Relaxed structures: amorphous In54Zn34Si6Sn6 oxide

A learned potential made each cell by melting and quenching, and DFT then relaxed it at 0 K.

A cell of the glass, with its volume free (In22O57Si2Sn3Zn14), relaxed in r2SCAN+rVV10:
98
Lattice="10.8213 0 0 0 10.8213 0 0 0 10.8213" pbc="T T T"
Zn 2.36 8.483 0.109
O 2.509 6.574 0.362
Sn 6.805 3.521 0.451
In 4.757 0.359 0.552
O 0.508 8.829 0.595
In 0.194 2.49 0.75
O 1.798 3.973 0.741
O 5.627 7.256 0.658
Si 10.275 7.588 0.747
O 8.859 8.366 0.752
O 5.039 4.36 0.937
O 9.506 0.73 1.18
O 3.352 9.739 1.206
Zn 3.457 3.052 1.345
O 7.858 5.072 1.27
O 6.28 9.865 1.435
In 7.554 0.627 1.808
Zn 1.705 5.549 1.946
O 10.635 6.75 2.117
O 7.21 2.611 2.232
O 1.056 1.342 2.341
O 4.226 1.373 2.306
In 6.143 5.925 2.263
O 10.527 3.649 2.544
In 4.722 8.738 2.464
Zn 2.547 0.109 2.754
In 9.279 5.317 2.787
Zn 10.292 0.246 2.994
O 4.44 6.789 3.03
O 2.875 3.65 3.312
O 7.74 6.883 3.392
O 10.279 9.246 3.537
O 2.747 9.218 3.747
O 7.909 10.795 3.73
O 1.736 6.072 3.759
Sn 1.003 2.813 3.919
In 1.046 8.008 3.949
Zn 4.04 2.181 4.004
Zn 7.137 3.221 3.969
O 5.777 4.683 4.157
In 8.353 8.779 4.162
O 5.664 9.287 4.33
In 3.632 5.373 4.37
O 2.276 1.365 4.538
O 8.514 4.562 4.572
O 10.255 1.42 4.722
Zn 4.047 8.648 5.154
In 6.569 0.162 5.363
In 7.14 6.015 5.363
O 0.471 3.917 5.523
O 4.789 1.376 5.575
O 7.343 2.339 5.717
O 3.834 6.887 5.877
O 0.445 7.59 5.902
O 7.939 7.788 5.962
Si 10.157 0.532 6.134
In 9.298 3.369 6.108
O 3.611 4.125 6.226
O 8.877 10.352 6.151
In 2.743 0.728 6.373
Zn 0.377 5.727 6.372
In 5.541 3.211 6.49
O 0.739 10.628 6.5
O 3.225 9.547 6.671
O 6.041 5.212 6.962
O 9.447 5.144 7.234
O 6.322 10.014 7.241
O 9.858 1.714 7.279
Sn 3.628 5.726 7.467
In 1.196 8.698 7.487
In 8.437 8.855 7.671
O 1.68 6.205 7.939
O 2.294 1.802 8.061
In 4.507 9.035 8.193
O 5.454 2.218 8.278
Zn 0.422 2.295 8.483
O 10.314 8.968 8.611
Zn 6.402 5.966 8.677
O 4.673 7.012 8.711
In 6.632 0.648 8.805
Zn 3.763 2.755 9.024
O 7.761 7.263 9.037
O 3.557 4.652 9.214
O 2.497 9.343 9.157
In 9.111 5.366 9.251
O 7.287 4.349 9.508
O 8.093 10.167 9.475
Zn 2.245 0.396 9.605
O 10.643 3.77 9.66
O 5.39 9.971 9.759
In 1.452 5.234 9.851
O 0.46 1.015 10.026
O 10.468 6.451 10.385
In 10.022 10.19 10.352
O 3.378 1.68 10.575
In 6.996 8.575 10.631
Zn 4.314 6.016 10.664
O 6.599 1.567 10.773

A cell of the glass, with its volume free (In22O57Si3Sn2Zn14), relaxed in r2SCAN+rVV10:
98
Lattice="10.826 0 0 0 10.826 0 0 0 10.826" pbc="T T T"
O 8.846 3.861 0.279
O 3.72 2.069 0.531
In 0.077 3.736 0.613
O 6.551 6.961 0.719
In 7.374 9.048 0.817
Zn 5.385 1.038 0.913
O 3.27 7.497 0.918
O 1.252 10.449 0.875
Sn 10.129 0.313 1.004
In 8.495 5.895 1.104
O 5.39 9.99 1.131
Zn 0.198 7.613 1.216
O 4.686 4.555 1.414
O 9.066 7.898 1.486
Zn 7.792 3.024 1.601
O 10.627 5.614 1.582
In 2.902 3.605 2.01
O 9.222 1.688 2.234
O 1.03 2.684 2.169
Zn 5.704 6.016 2.209
O 6.391 1.945 2.253
O 7.369 4.849 2.6
O 10.21 10.011 2.661
Zn 3.141 7.069 2.79
O 1.239 7.717 2.882
In 1.507 9.771 2.912
O 7.292 9.753 2.887
Zn 5.304 9.467 3.13
O 2.482 5.262 3.382
O 3.503 10.022 3.371
O 4.954 7.378 3.458
In 8.888 8.523 3.593
In 0.465 5.842 3.658
In 7.732 0.833 3.754
In 10.74 1.95 3.842
O 3.559 2.701 3.814
In 5.586 2.862 4.047
O 9.335 6.447 4.057
Zn 3.263 0.835 4.335
O 1.267 0.411 4.417
O 10.485 3.922 4.518
In 8.374 4.655 4.517
O 5.72 0.717 4.604
O 7.539 2.831 4.64
O 9.356 0.823 5.025
Zn 3.217 4.634 5.08
O 7.345 7.933 5.08
O 10.137 8.69 5.289
O 5.165 4.483 5.43
In 5.39 7.399 5.558
O 0.765 6.202 5.852
In 10.76 10.466 6.014
O 3.371 6.519 6.097
In 8.915 7.234 6.245
O 3.337 1.085 6.359
O 2.231 3.63 6.493
O 4.867 9.208 6.504
In 5.375 0.355 6.569
O 0.598 1.743 6.595
In 0.017 4.33 6.571
O 8.856 5.139 6.614
Si 1.939 6.813 6.828
Si 2.188 2.047 6.958
O 6.185 6.368 7.233
O 1.802 8.404 7.223
Sn 5.451 4.506 7.418
O 5.876 2.476 7.469
Zn 3.673 8.757 7.847
O 6.952 0.286 7.988
O 8.928 8.232 8.033
O 1.659 5.98 8.225
O 10.65 10.496 8.168
In 10.36 1.702 8.522
O 8.392 2.416 8.527
Si 6.896 1.804 8.593
O 2.198 2.012 8.602
O 10.713 3.815 8.593
O 3.946 4.345 8.737
Zn 1.984 4.03 8.82
Zn 8.103 9.765 8.778
Zn 1.144 9.304 8.939
Zn 8.631 4.328 9.094
O 4.21 7.336 9.146
O 6.524 4.615 9.214
In 6.564 6.824 9.293
Zn 10.005 7.327 9.274
O 3.022 9.99 9.415
O 6.515 8.879 9.673
O 8.626 6.173 9.783
O 6.213 1.905 10.075
In 2.524 6.436 10.14
O 0.752 7.8 10.18
In 2.288 0.915 10.421
In 4.986 3.658 10.414
O 0.144 1.706 10.534
In 4.416 8.824 10.619
O 8.721 10.409 10.639
O 1.991 4.47 10.811

A cell of the glass, with its volume free (In22O57Si2Sn3Zn14), relaxed in r2SCAN+rVV10:
98
Lattice="10.7483 0 0 0 10.7483 0 0 0 10.7483" pbc="T T T"
O 0.349 5.654 0.209
In 5.023 9.852 0.24
Zn 10.405 3.814 0.414
O 1.021 2.295 0.49
Zn 5.416 3.213 0.483
O 5.871 7.855 0.5
O 1.331 9.666 0.525
O 3.31 4.338 0.621
O 9.694 0.52 0.864
O 5.987 5.06 0.986
Zn 10.154 9.343 0.985
Zn 7.806 1.33 1.143
O 2.987 7.274 1.175
Zn 7.886 4.811 1.341
O 6.688 10.447 1.474
In 7.554 8.42 1.731
O 9.074 3.328 1.806
O 3.754 10.118 1.83
In 4.844 6.592 1.887
In 0.541 1.162 2.137
Zn 10.494 6.315 2.09
O 8.545 6.501 2.139
O 5.716 2.26 2.213
Sn 2.217 8.836 2.228
Zn 2.517 4.35 2.331
O 0.205 8.177 2.383
Zn 5.16 0.501 2.676
O 0.999 5.199 2.957
O 6.056 7.516 3.342
O 1.237 10.342 3.279
O 4.024 5.359 3.383
O 8.428 9.372 3.442
O 2.921 2.829 3.571
In 5.031 3.534 3.656
O 0.393 2.284 3.847
Zn 9.45 3.45 3.789
Zn 7.761 6.172 3.888
O 7.015 4.389 3.997
O 2.908 8.214 3.99
In 10.349 9.22 4.289
O 5.029 10.432 4.397
Si 1.809 2.394 4.705
In 6.715 9.076 4.737
O 9.673 5.125 4.781
In 4.189 6.824 4.902
Zn 3.147 9.937 4.874
In 1.029 5.459 4.967
O 8.532 2.403 5.243
O 2.37 1.024 5.397
O 7.832 7.358 5.428
O 0.233 7.525 5.414
O 5.356 2.658 5.514
O 1.512 3.54 5.847
O 10.257 10.594 5.844
Zn 5.413 0.805 5.907
Sn 7.036 3.681 5.904
O 5.375 5.307 6.068
O 5.227 8.179 6.091
O 2.643 6.167 6.238
O 7.107 10.435 6.322
Sn 8.706 0.848 6.503
In 9.358 6.418 6.456
Zn 6.555 6.71 6.767
O 2.688 9.214 6.804
O 7.911 4.977 7.173
In 1.339 7.646 7.188
In 2.268 0.465 7.393
O 4.405 0.49 7.534
O 7.263 2.269 7.493
In 4.047 5.048 7.643
O 0.172 5.726 7.722
Zn 0.772 3.85 7.838
O 9.538 7.953 7.97
In 4.694 8.91 7.964
O 1.46 2.034 8.444
O 6.633 7.672 8.406
O 8.961 0.368 8.471
In 5.843 1.421 8.846
O 2.439 4.462 8.803
In 8.06 9.213 8.791
O 0.948 10.265 8.835
O 5.629 4.252 8.918
In 7.914 3.733 8.972
O 4.11 6.752 8.959
O 6.166 10.118 9.239
O 9.953 3.239 9.258
O 1.379 7.747 9.36
In 10.513 1.197 9.614
In 9.88 6.674 9.587
O 3.411 9.481 9.608
In 6.093 6.206 9.826
Si 1.816 9.283 9.779
In 2.707 2.761 10.061
O 8.178 5.502 10.101
O 4.395 1.656 10.344
In 2.453 6.044 10.286
O 7.121 2.342 10.376
O 8.867 8.428 10.662

A cell of the glass, with its volume free (In22O57Si3Sn2Zn14), relaxed in r2SCAN+rVV10:
98
Lattice="10.8661 0 0 0 10.8661 0 0 0 10.8661" pbc="T T T"
O 8.396 10.611 0.08
O 1.271 0.754 0.217
In 2.102 9.528 0.239
Zn 6.632 4.098 0.328
Zn 8.199 1.629 0.54
In 7.791 6.893 0.573
O 3.945 10.387 0.624
O 6.226 2.14 0.77
Zn 10.589 7.996 0.822
O 0.53 6.184 1.013
O 3.103 2.348 1.099
O 8.334 4.969 1.098
O 5.808 6.874 1.067
In 5.221 8.861 1.135
In 10.481 4.235 1.464
Si 1.773 1.498 1.654
O 8.942 8.078 1.709
Zn 8.278 9.884 1.931
O 8.942 2.696 1.968
O 1.262 8.664 1.958
O 5.781 4.372 2.104
Zn 4.771 2.708 2.164
O 0.64 2.418 2.31
O 6.414 9.982 2.47
O 9.814 10.747 2.65
O 2.186 0.396 2.787
Zn 1.089 6.75 2.824
O 4.104 8.124 2.842
In 7.664 4.084 2.994
In 5.367 6.28 3.012
O 0.574 4.878 3.301
In 9.808 1.676 3.624
In 0.528 9.78 3.569
O 6.978 7.383 3.8
O 4.722 2.212 3.997
O 10.583 7.762 4.096
Si 3.401 8.181 4.311
In 3.51 0.586 4.401
O 7.923 2.632 4.447
O 8.707 5.276 4.35
O 2.411 6.903 4.377
In 6.339 9.29 4.469
Si 0.849 4.167 4.712
O 5.097 5.269 4.726
O 2.483 9.488 4.725
Sn 8.726 7.251 4.759
O 2.125 3.17 4.899
O 0.042 0.372 5.112
O 10.527 3.074 5.133
Zn 4.022 3.72 5.066
O 8.325 9.239 5.158
Zn 6.578 1.64 5.336
O 4.661 8.162 5.349
O 5.391 0.034 5.449
Zn 0.863 7.188 5.612
Zn 8.849 3.921 5.747
O 0.731 5.297 5.894
Zn 4.48 6.358 6.239
O 2.821 0.745 6.386
In 1.001 1.823 6.459
In 9.488 10.366 6.506
O 8.164 1.087 6.594
O 3.605 4.581 6.802
O 8.764 6.866 6.754
O 0.279 8.616 6.753
O 5.697 2.557 6.988
In 1.989 9.686 7.166
O 2.919 7.338 7.446
In 4.687 0.688 7.453
O 8.673 4.033 7.635
In 1.859 5.27 7.691
O 0.456 0.285 7.893
O 1.042 3.213 7.991
O 5.502 6.439 7.989
In 7.519 5.792 8.094
In 7.52 2.219 8.205
O 3.715 9.832 8.334
In 4.683 3.986 8.423
In 10.071 7.747 8.431
O 8.97 9.604 8.403
Sn 4.318 7.923 8.849
Zn 10.15 3.646 8.91
O 0.465 6.172 8.892
O 6.236 0.584 8.953
O 3.816 2.041 9.078
O 6.557 4.102 9.304
Zn 7.34 9.839 9.403
O 8.481 6.878 9.538
O 9.103 1.982 9.597
O 3 4.762 9.587
In 10.192 0.081 9.724
In 2.06 2.832 9.915
O 5.885 8.689 9.912
O 0.288 9.037 10.086
Zn 1.793 6.186 10.418
In 4.906 1.018 10.546
O 0.314 3.664 10.524
O 3.112 7.735 10.456

A cell of the glass, with its volume free (In22O57Si2Sn3Zn14), relaxed in r2SCAN+rVV10:
98
Lattice="10.8461 0 0 0 10.8461 0 0 0 10.8461" pbc="T T T"
In 6.807 1.012 0.077
O 2.969 6.605 0.216
In 9.579 2.424 0.32
O 7.499 2.966 0.375
O 4.738 4.144 0.352
In 4 8.318 0.438
O 0.42 6.102 0.587
Sn 6.649 4.713 0.847
In 9.511 9.654 0.818
O 8.72 7.748 0.898
O 5.702 9.36 1.018
Zn 3.762 0.093 1.289
O 8.018 0.073 1.472
O 5.308 1.126 1.531
Zn 3.487 5.213 1.455
O 6.116 6.578 1.452
Zn 1.555 1.966 1.568
O 8.568 5.113 1.597
Zn 1.42 7.031 1.891
Zn 4.592 2.73 2.123
O 10.494 2.676 2.138
O 2.773 3.412 2.183
O 10.716 10.7 2.168
O 2.774 8.515 2.269
O 2.522 0.649 2.612
Zn 7.827 6.903 2.581
O 5.997 3.954 2.755
In 6.595 10.077 2.879
O 2.651 5.941 3.096
Zn 9.25 4.414 3.228
In 1.452 9.814 3.281
O 0.268 7.825 3.376
Sn 10.124 1.254 3.559
O 7.77 8.447 3.75
In 1.982 4.138 3.984
O 7.744 5.426 4.141
O 5.098 8.967 4.093
O 8.434 0.302 4.199
O 5.812 0.804 4.236
Si 6.257 4.772 4.165
O 0.022 5.175 4.243
In 3.521 7.482 4.239
O 8.911 2.803 4.357
O 5.264 6.015 4.372
O 0.756 2.467 4.609
Si 0.17 6.791 4.636
O 0.146 10.74 4.862
Sn 7.284 1.823 5.059
O 2.533 9.511 5.121
O 6.07 3.533 5.309
In 9.117 9.371 5.263
In 4.389 10.533 5.317
In 6.336 7.684 5.384
O 9.684 7.202 5.471
O 1.482 6.993 5.59
Zn 10.372 3.563 5.725
O 2.721 4.374 5.868
O 3.474 1.46 5.97
In 1.398 1.106 6.185
O 7.271 9.444 6.222
O 4.245 7.38 6.261
In 4.266 3.259 6.64
In 1.39 8.865 6.797
O 9.012 4.195 6.884
O 7.614 1.461 6.971
Zn 2.968 5.96 7.022
O 7.09 6.743 7.067
O 10.252 9.352 7.057
In 9.01 6.194 7.17
O 0.13 2.338 7.348
O 4.796 10.079 7.348
O 4.726 4.838 7.9
Zn 4.271 8.3 7.946
O 1.853 10.739 7.901
In 6.921 10.454 7.955
In 8.95 2.578 8.188
O 2.365 7.728 8.213
Zn 6.048 6.052 8.488
O 3.233 2.527 8.604
In 3.797 0.517 8.704
O 2.073 4.982 8.8
O 10.094 6.833 8.825
Zn 9.657 8.845 8.783
In 1.158 3.148 9
O 5.795 0.878 9.184
O 7.895 9.302 9.437
Zn 3.85 4.25 9.519
O 5.184 7.665 9.489
O 8.802 1.147 9.694
O 10.023 3.872 9.699
In 1.334 6.737 9.691
Zn 1.224 10.703 9.86
O 7.349 5.726 9.956
O 0.107 9.225 10.235
O 3.154 10.215 10.431
O 0.931 1.704 10.561
In 9.403 5.847 10.643
In 6.884 7.931 10.712

A cell of the glass, with its volume free (In24O60Si3Sn2Zn14), relaxed in r2SCAN+rVV10:
103
Lattice="10.9365 0 0 0 10.9365 0 0 0 10.9365" pbc="T T T"
O 10.299 4.878 0.038
O 2.078 4.024 0.073
Zn 7.142 3.412 0.195
In 8.662 6.174 0.242
Zn 4.987 7.295 0.167
O 2.973 0.647 0.258
O 7.769 1.624 0.418
In 4.072 4.327 0.378
In 7.163 9.414 0.429
In 4.985 1.156 0.542
O 1.269 6.637 0.862
O 0.616 9.273 0.902
In 9.693 0.932 1.033
O 7.125 7.359 0.98
O 0.317 2.33 1.147
O 3.543 8.483 1.418
Zn 2.337 10.137 1.392
Sn 0.655 4.296 1.568
O 4.646 5.938 1.569
Si 0.393 7.802 1.63
O 7.651 4.629 1.69
O 9.765 7.375 1.695
O 8.668 10.098 1.699
O 5.915 10.655 1.733
O 4.723 2.811 1.94
In 2.922 6.784 2.582
In 6.49 6.119 2.666
O 2.197 4.857 2.804
Zn 8.624 8.309 2.885
In 4.632 9.389 3.029
O 9.314 1.422 3.126
In 8.611 3.428 3.106
O 1.016 7.82 3.124
In 7.458 0.221 3.241
O 10.364 4.537 3.154
O 2.81 10.528 3.263
Si 5.341 2.998 3.429
O 6.254 8.077 3.351
O 6.804 2.262 3.544
O 5.65 4.58 3.843
O 1.392 2.383 4.061
Zn 2.918 1.266 4.268
O 8.119 6.48 4.298
O 3.664 7.849 4.279
O 8.252 9.491 4.337
O 5.571 10.869 4.331
Zn 1.837 9.067 4.361
Zn 1.551 4.251 4.507
O 4.347 2.594 4.633
In 10.734 1.389 4.786
O 0.427 10.313 5.038
O 8.591 3.67 5.199
In 6.822 7.949 5.337
Sn 9.393 5.506 5.522
In 4.754 4.649 5.728
O 0.308 4.897 5.949
In 9.582 9.589 5.918
Si 5.08 10.911 5.871
O 3.476 0.224 6.033
O 9.061 0.89 6.046
O 2.79 4.699 6.088
O 10.149 7.375 6.196
Zn 3.92 7.96 6.283
O 1.981 8.393 6.3
In 7.536 2.362 6.403
O 5.598 6.469 6.44
O 5.445 9.401 6.404
Zn 1.08 6.721 6.622
O 5.895 1.089 6.741
O 0.846 1.565 6.761
O 7.898 8.716 6.951
In 1.666 10.436 6.955
O 5.892 3.716 7.28
In 1.512 3.642 7.427
O 8.657 5.364 7.443
O 10.518 10.002 7.773
In 10.12 1.193 8.053
In 9.053 7.398 8.082
O 4.13 8.213 8.257
In 4.801 2.189 8.352
O 8.271 2.21 8.386
In 6.433 5.494 8.39
O 1.618 5.831 8.357
In 6.25 8.989 8.426
O 2.826 2.542 8.656
Zn 3.313 6.59 8.705
O 0.032 3.093 8.832
Zn 9.292 3.988 8.975
O 2.019 10.126 9
O 7.241 7.244 9.137
O 5.353 0.463 9.397
Zn 7.398 0.892 9.534
O 7.898 9.983 9.497
Zn 3.759 9.866 9.637
O 4.687 5.728 9.742
O 10.272 7.518 9.727
In 0.166 9.479 9.755
O 7.757 4.714 9.874
Zn 0.689 5.958 10.008
O 10.663 0.584 10.106
In 1.513 2.009 10.314
O 5.345 2.974 10.332
O 5.332 9.019 10.398
